Relaxed structures: amorphous Hf89Sr11 oxide

A learned potential made each cell by melting and quenching, and DFT then relaxed it at 0 K.

A cell of the glass, with its volume free (Hf31O66Sr4), relaxed in r2SCAN+rVV10:
101
Lattice="10.9028 0 0 0 10.9028 0 0 0 10.9028" pbc="T T T"
O 8.134 4.775 0.096
Hf 8.202 0.422 0.256
O 0.009 5.894 0.285
O 2.354 5.347 0.647
Hf 6.416 5.952 0.58
O 10.374 0.582 0.686
O 5.058 2.328 0.998
O 7.938 7.403 1.071
O 10.489 3.242 1.246
O 6.205 10.657 1.378
O 2.468 3.198 1.743
O 4.623 5.079 1.669
O 5.482 7.474 1.722
Hf 3.457 6.862 1.842
O 3.112 8.914 1.786
Hf 0.902 4.656 1.906
Sr 10.249 7.61 1.918
O 8.717 9.891 1.878
O 7.802 1.861 1.951
Hf 8.635 3.756 2.032
Hf 6.942 8.789 2.072
O 7.109 4.992 2.409
Hf 5.857 1.437 2.638
Hf 10.379 0.033 2.656
O 0.702 9.477 2.653
O 3.815 0.875 2.924
O 9.958 5.211 2.852
O 1.694 6.401 2.896
Hf 2.522 10.159 3.409
O 1.117 1.052 3.49
Hf 5.433 4.95 3.516
Hf 2.537 2.477 3.58
O 4.114 6.671 3.821
O 6.004 3.025 3.927
O 1.136 4.023 3.947
O 8.867 3.153 4.149
O 6.939 8.623 4.052
O 6.494 0.53 4.422
O 9.527 10.584 4.412
O 3.711 4.177 4.499
O 4.243 9.597 4.453
Hf 10.172 4.617 4.885
Hf 2.339 5.97 4.899
O 6.275 6.113 4.907
O 3.354 1.72 5.276
Hf 5.2 7.915 5.274
O 1.776 9.969 5.292
Hf 7.402 2.27 5.417
Hf 7.892 9.963 5.391
O 0.434 6.386 5.522
O 8.876 5.934 5.675
Hf 4.73 0.25 5.793
O 3.188 7.565 5.916
Sr 10.892 0.896 6.135
O 8.307 0.812 6.412
O 10.844 3.47 6.415
O 6.006 9.646 6.378
Hf 3.918 3.351 6.456
O 5.574 1.981 6.57
O 2.456 4.831 6.567
O 8.592 8.574 6.62
O 7.62 3.702 6.716
Hf 7.063 5.604 6.69
Hf 9.96 7.144 7.039
Hf 2.292 9.045 7.031
O 5.654 7.174 7.18
O 3.506 10.729 7.343
O 5.223 4.665 7.426
O 0.273 8.867 7.355
O 2.404 2.445 7.468
Hf 1.136 3.995 7.967
O 8.393 6.003 8.118
O 0.442 5.958 8.332
O 2.873 7.601 8.526
Sr 6.954 9.001 8.68
O 0.298 0.892 8.776
Hf 4.585 6.24 8.774
Hf 2.428 1.03 8.945
Sr 6.73 2.904 8.921
O 1.893 9.924 8.959
O 2.866 4.917 9.146
O 10.318 3.86 9.179
O 9.775 7.663 9.188
Hf 10.744 9.415 9.325
O 4.238 2.074 9.455
O 6.701 0.597 9.751
Hf 9.496 5.61 9.759
O 6.177 6.966 9.758
O 8.945 10.069 9.807
Hf 1.683 6.465 9.938
O 4.815 9.6 9.948
O 1.731 2.785 9.985
O 5.247 4.686 10.166
O 8.669 2.135 10.266
Hf 10.639 2.174 10.341
Hf 2.995 9.147 10.559
Hf 4.976 0.576 10.685
O 3.612 7.158 10.711
O 1.001 8.336 10.688
O 2.917 0.294 10.876
Hf 3.607 3.659 10.893

A cell of the glass, with its volume free (Hf31O66Sr4), relaxed in r2SCAN+rVV10:
101
Lattice="11.0388 0 0 0 11.0388 0 0 0 11.0388" pbc="T T T"
Hf 5.724 10.539 0.011
O 6.028 8.511 0.15
O 0.601 6.633 0.238
O 4.582 5.869 0.489
O 6.696 3.999 0.557
Hf 10.292 8.521 0.737
Hf 2.289 10.244 0.692
O 2.679 8.158 0.93
O 8.803 7.182 1.061
O 8.768 9.68 1.185
O 10.697 1.878 1.292
Hf 8.919 0.6 1.365
O 0.385 10.332 1.409
O 6.815 0.259 1.508
O 4.234 3.312 1.546
O 8.963 4.47 1.493
O 1.778 4.581 1.488
Hf 6.127 2.304 1.645
O 4.224 10.355 1.659
O 2.352 1.014 1.994
Hf 10.829 4.046 1.993
Hf 1.632 6.72 2.003
Hf 4.763 5.3 2.409
O 8.023 2.17 2.542
Hf 8.116 6.024 2.535
O 0.275 8.096 2.507
Hf 2.591 2.961 2.647
O 6.243 6.584 2.705
Sr 6.867 9.153 3.004
Hf 0.535 0.637 3.114
O 0.034 5.724 3.104
O 6.108 3.876 3.221
O 3.392 6.763 3.194
O 9.6 0.218 3.289
O 0.632 2.797 3.378
Hf 3.827 0.004 3.455
O 5.394 1.387 3.514
O 3.548 4.309 3.867
O 8.552 7.49 3.88
O 1.937 10.25 3.856
O 8.634 4.862 4.193
O 4.644 9.399 4.235
O 3.031 1.778 4.311
Hf 7.913 3.092 4.298
Hf 10.491 7.469 4.289
Hf 4.689 2.928 4.753
Hf 3.558 7.883 4.966
O 1.427 7.839 5.062
O 7.42 10.279 5.103
O 0.295 0.635 5.18
O 10.272 9.273 5.269
Hf 9.145 0.002 5.378
O 9.079 2.064 5.526
O 6.514 3.379 5.703
Hf 1.14 9.917 5.783
O 10.353 6.332 5.95
O 5.216 7.373 6.029
Sr 7.723 6.37 6.262
O 2.867 6.275 6.449
O 3.057 9.523 6.397
O 4.128 2.845 6.625
Sr 0.204 2.472 6.712
Hf 0.954 6.699 6.957
Sr 6.051 9.898 7.045
O 6.775 1.216 7.546
O 9.305 10.955 7.531
Hf 5.87 3.007 7.58
O 0.698 8.547 7.556
O 1.073 11.023 7.649
O 5.917 5.116 7.701
Hf 4.447 6.504 7.676
O 7.51 8.08 7.991
O 0.474 5.363 8.341
O 3.889 0.624 8.372
O 3.97 8.349 8.468
Hf 2.74 10.01 8.47
Hf 10.615 9.868 8.753
Hf 8.229 1.161 8.926
O 9.927 2.53 8.897
O 7.343 3.289 9.046
O 4.625 3.544 9.26
O 3.02 6.174 9.412
O 5.648 6.839 9.438
O 1.842 3.178 9.653
O 7.15 10.578 9.652
Hf 3.545 1.948 9.766
O 9.608 8.452 9.802
O 7.891 5.725 9.939
Hf 7.612 7.776 9.881
O 1.266 9.468 9.95
Hf 5.87 4.923 10.025
Hf 1.374 5.174 10.041
O 10.071 0.241 10.133
O 3.844 9.877 10.312
O 1.963 0.821 10.444
Hf 0.22 1.95 10.356
Hf 8.66 3.909 10.534
Hf 4.131 7.731 10.532
O 8.245 1.922 10.949
O 10.758 3.978 10.887
O 5.066 1.448 10.987

A cell of the glass, with its volume free (Hf31O66Sr4), relaxed in r2SCAN+rVV10:
101
Lattice="10.9632 0 0 0 10.9632 0 0 0 10.9632" pbc="T T T"
Hf 3.374 3.417 0.07
Hf 6.104 9.03 0.452
O 1.155 4.02 0.667
O 7.986 4.98 0.741
O 5.178 7.172 0.682
O 3.399 5.322 0.817
Hf 8.402 1.262 0.983
Hf 1.42 6.025 1.011
O 6.914 10.861 1.412
O 1.128 0.086 1.504
Sr 9.31 7.041 1.486
Hf 0.671 2.142 1.561
Hf 2.481 9.21 1.61
O 9.643 2.699 1.711
O 7.476 8.476 1.745
O 0.517 8.537 1.751
O 2.653 2.584 1.998
O 4.512 9.587 1.98
O 5.432 4.07 2.088
O 2.731 7.271 2.271
Sr 5.001 1.541 2.422
Hf 4.676 5.951 2.421
Hf 7.436 4.142 2.483
O 9.542 0.197 2.601
O 7.402 2.112 2.685
O 0.359 5.851 2.701
O 6.794 5.987 3.125
Hf 7.798 10.003 3.14
Hf 0.109 9.858 3.231
O 3.112 5.038 3.465
O 0.445 2.192 3.598
O 9.323 8.792 3.681
O 2.339 9.718 3.69
Hf 9.217 1.99 3.981
Hf 2.217 3.277 4.02
O 8.621 3.922 4.148
Hf 1.696 6.391 4.137
O 4.745 7.244 4.078
Hf 4.512 9.333 4.067
O 3.933 2.498 4.427
O 6.57 8.986 4.411
O 0.527 8.059 4.515
O 8.012 0.418 4.637
O 4.93 0.234 4.685
Hf 6.634 6.819 4.946
O 1.309 4.773 5.345
O 10.898 10.341 5.347
Hf 9.723 8.484 5.732
O 8.517 6.854 5.785
O 2.594 7.161 5.779
O 9.841 2.087 5.881
O 1.911 2.424 5.927
O 5.982 5.208 5.93
Hf 1.756 9.093 5.961
O 3.959 9.256 6.002
Hf 3.729 1.313 6.057
O 2.165 0.075 6.354
Sr 6.692 10.591 6.432
Sr 9.608 4.494 6.551
Hf 0.376 1.167 6.778
O 6.104 7.785 6.782
O 0.22 8.15 7.027
O 3.965 3.12 7.121
Hf 4.098 7.57 7.121
O 8.539 9.189 7.246
Hf 2.076 4.064 7.285
Hf 5.376 4.425 7.634
O 4.737 0.568 7.78
O 0.477 2.927 7.873
O 3.735 5.705 7.923
O 2.477 8.667 7.951
O 0.743 5.392 8.124
Hf 7.632 7.443 8.191
O 10.526 0.181 8.312
O 6.544 2.971 8.324
O 9.426 6.835 8.494
O 6.794 5.682 8.675
O 7.482 0.329 8.752
O 2.126 0.527 8.925
Hf 0.43 7.274 8.938
Hf 3.548 10.119 8.976
O 4.676 8.047 9.062
Hf 8.987 10.087 9.114
O 9.242 3.932 9.186
Hf 5.881 1.316 9.42
O 2.366 3.779 9.372
Hf 0.223 3.944 9.717
O 7.548 8.615 9.842
O 10.785 9.022 9.782
Hf 7.479 4.182 9.945
O 4.971 4.462 9.949
Hf 4.114 6.358 10.06
O 5.241 10.401 10.133
O 2.2 6.968 10.217
Hf 0.722 10.883 10.199
O 0.386 1.943 10.507
O 10.848 6.005 10.624
O 2.492 9.701 10.658
O 9.518 0.064 10.817
O 4.482 1.837 10.82
O 7.198 2.332 10.766

A cell of the glass, with its volume free (Hf31O66Sr4), relaxed in r2SCAN+rVV10:
101
Lattice="11.0378 0 0 0 11.0378 0 0 0 11.0378" pbc="T T T"
O 5.917 0.509 0.08
Hf 4.058 7.605 0.059
Hf 0.919 8.314 0.226
O 5.804 6.316 0.275
O 2.566 2.364 0.495
O 5.585 3.845 0.813
Hf 9.669 0.24 0.854
O 5.84 8.881 0.937
O 10.888 3.969 1.144
Hf 7.399 7.293 1.095
O 2.681 8.623 1.243
O 10.875 9.693 1.237
Hf 9.967 5.848 1.394
O 3.859 0.276 1.537
Sr 2.335 4.762 1.535
O 7.803 10.616 1.513
O 0.292 1.431 1.653
O 8.852 1.907 1.757
O 3.847 6.56 2.078
O 0.638 7.091 2.088
O 9.151 7.652 2.128
Hf 5.572 10.534 2.137
O 7.858 5.452 2.231
Hf 5.557 5.242 2.284
Hf 10.465 2.8 2.915
O 6.293 7.216 2.863
Sr 2.107 0.431 3.009
O 4.03 4.073 3.07
Hf 10.529 8.797 3.098
Hf 7.973 0.774 3.327
O 6.01 1.401 3.263
O 10.076 4.925 3.312
Hf 2.855 7.953 3.269
O 9.79 10.753 3.299
O 4.364 9.352 3.383
O 1.137 3.712 3.719
O 1.341 9.33 3.692
O 6.816 10.059 3.803
O 6.411 4.271 3.855
O 8.821 2.77 4.167
Hf 4.982 2.885 4.283
Hf 8.193 5.137 4.267
Hf 5.932 8.298 4.469
O 0.253 1.365 4.625
O 1.707 6.853 4.66
Hf 0.376 5.395 4.839
O 3.264 1.886 4.921
O 4.207 7.285 4.87
O 9.788 8.897 5.01
O 9.699 6.333 5.344
O 7.106 6.591 5.311
O 8.414 0.645 5.358
Hf 1.544 2.67 5.545
Hf 10.326 10.773 5.583
O 2.098 4.679 5.998
O 5.324 3.58 6.133
O 10.753 3.804 6.113
O 7.993 4.262 6.162
O 6.855 8.882 6.219
Hf 8.949 2.535 6.275
Hf 3.089 6.511 6.377
Hf 8.665 7.824 6.446
O 4.956 10.861 6.551
Hf 6.997 10.881 6.745
Hf 6.413 5.201 7.046
O 0.503 10.029 7.073
O 10.277 1.238 7.165
O 2.979 8.472 7.179
O 8.879 9.989 7.271
O 7.528 1.737 7.51
Sr 4.118 2 7.452
O 1.752 2.615 7.513
O 4.568 5.89 7.519
O 1.377 6.387 7.636
O 7.734 6.667 7.862
O 10.144 7.695 7.919
Hf 0.796 4.441 7.973
Hf 1.094 8.361 8.134
Hf 4.349 9.704 8.131
O 9.952 4.728 8.593
O 6.331 10.468 8.575
Hf 10.159 10.856 8.639
O 6.64 4.476 8.885
O 3.488 0.095 9.194
Hf 9.178 6.43 9.27
O 4.727 2.71 9.647
O 5.107 8.577 9.606
O 0.2 9.485 9.657
O 1.321 4.091 9.81
O 2.345 8.143 9.799
Sr 7.357 2.324 9.976
O 10.617 1.233 10.122
Hf 5.079 4.679 10.14
O 8.617 10.939 10.065
O 8.067 8.209 10.406
Hf 6.865 9.809 10.368
O 3.453 5.771 10.515
O 10.818 6.757 10.674
Hf 4.034 1.196 10.789
Hf 0.73 2.617 10.936
O 8.511 5.759 11.036

A cell of the glass, with its volume free (Hf31O66Sr4), relaxed in r2SCAN+rVV10:
101
Lattice="10.9819 0 0 0 10.9819 0 0 0 10.9819" pbc="T T T"
Hf 4.764 7.413 0.09
Hf 9.764 6.972 0.397
O 6.904 2.305 0.57
Sr 4.776 3.618 0.649
O 1.997 4.051 0.656
O 8.064 8.157 0.725
O 3.831 9.181 0.736
O 1.417 10.217 0.777
O 1.066 1.716 0.998
Hf 8.645 3.572 1.036
O 3.237 6.5 1.046
O 5.093 0.377 1.348
O 9.201 0.043 1.494
O 0.556 6.658 1.508
Hf 1.832 8.407 1.662
Hf 7.295 0.73 1.818
O 10.492 4.041 1.766
O 5.63 7.7 1.901
Hf 0.073 0.189 2.006
O 7.038 4.502 1.994
Hf 1.516 3.095 2.371
O 9.138 6.749 2.434
Hf 4.768 9.715 2.501
O 6.862 9.868 2.647
O 8.543 2.304 2.683
O 3.485 2.875 2.694
Hf 7.482 7.865 2.826
O 0.33 9.294 2.758
Hf 10.679 5.606 3.113
O 3.106 8.575 3.257
O 3.772 0.181 3.595
O 6.334 1.167 3.602
O 0.265 1.634 3.553
O 1.225 4.383 3.926
Hf 7.148 4.586 3.942
O 9.289 4.55 4.141
Hf 4.582 2.072 4.194
O 6.731 6.499 4.209
Hf 9.451 2.426 4.483
O 5.323 3.985 4.537
O 8.153 8.831 4.486
Sr 4 6.494 4.597
O 5.258 9.235 4.592
O 0.391 6.583 4.709
Hf 6.872 10.496 4.797
Sr 10.75 8.826 5.017
Hf 3.158 9.845 5.025
O 8.762 0.557 5.124
O 1.358 10.655 5.278
O 7.767 3.156 5.371
O 3.156 1.851 5.595
O 10.939 3.05 5.931
Hf 0.708 5.003 5.939
O 2.597 8.124 5.896
Hf 1.242 1.45 6.127
O 5.674 1.475 6.076
Sr 7.071 7.574 6.474
O 2.546 5.192 6.638
O 7.014 10.04 6.732
O 3.862 10.261 6.88
Hf 6.692 3.108 7.032
O 10.381 5.902 7.117
O 4.667 7.009 7.123
O 9.498 8.877 7.124
Hf 8.828 10.765 7.088
O 10.677 0.655 7.195
O 6.844 5.166 7.293
Hf 4.135 1.298 7.494
O 4.707 3.34 7.616
O 8.269 1.862 7.753
Hf 3.24 8.412 7.77
O 2.191 1.698 7.91
Hf 4.004 5.225 8.005
O 1.13 8.469 8.127
Hf 10.345 7.447 8.311
O 5.634 0.787 8.837
Hf 10.239 1.929 8.792
O 8.18 7.275 8.911
O 0.414 3.408 9.043
O 8.681 10.833 9.123
O 6.937 3.43 9.17
Hf 7.306 5.407 9.269
O 3.322 6.868 9.284
O 3.073 9.945 9.29
O 2.929 4.373 9.478
O 0.554 0.762 9.728
Hf 7.372 1.462 9.702
O 5.758 8.788 9.836
Hf 1.109 9.758 9.821
O 10.951 6.184 9.876
Hf 7.841 9.145 10.023
Hf 1.882 2.483 10.128
O 5.596 5.745 10.133
O 10.043 8.692 10.104
O 3.661 1.573 10.283
O 9.153 2.344 10.437
Hf 4.666 10.751 10.455
Hf 1.899 5.885 10.583
O 1.587 7.995 10.692
O 8.615 5.32 10.869
O 6.934 10.778 10.889
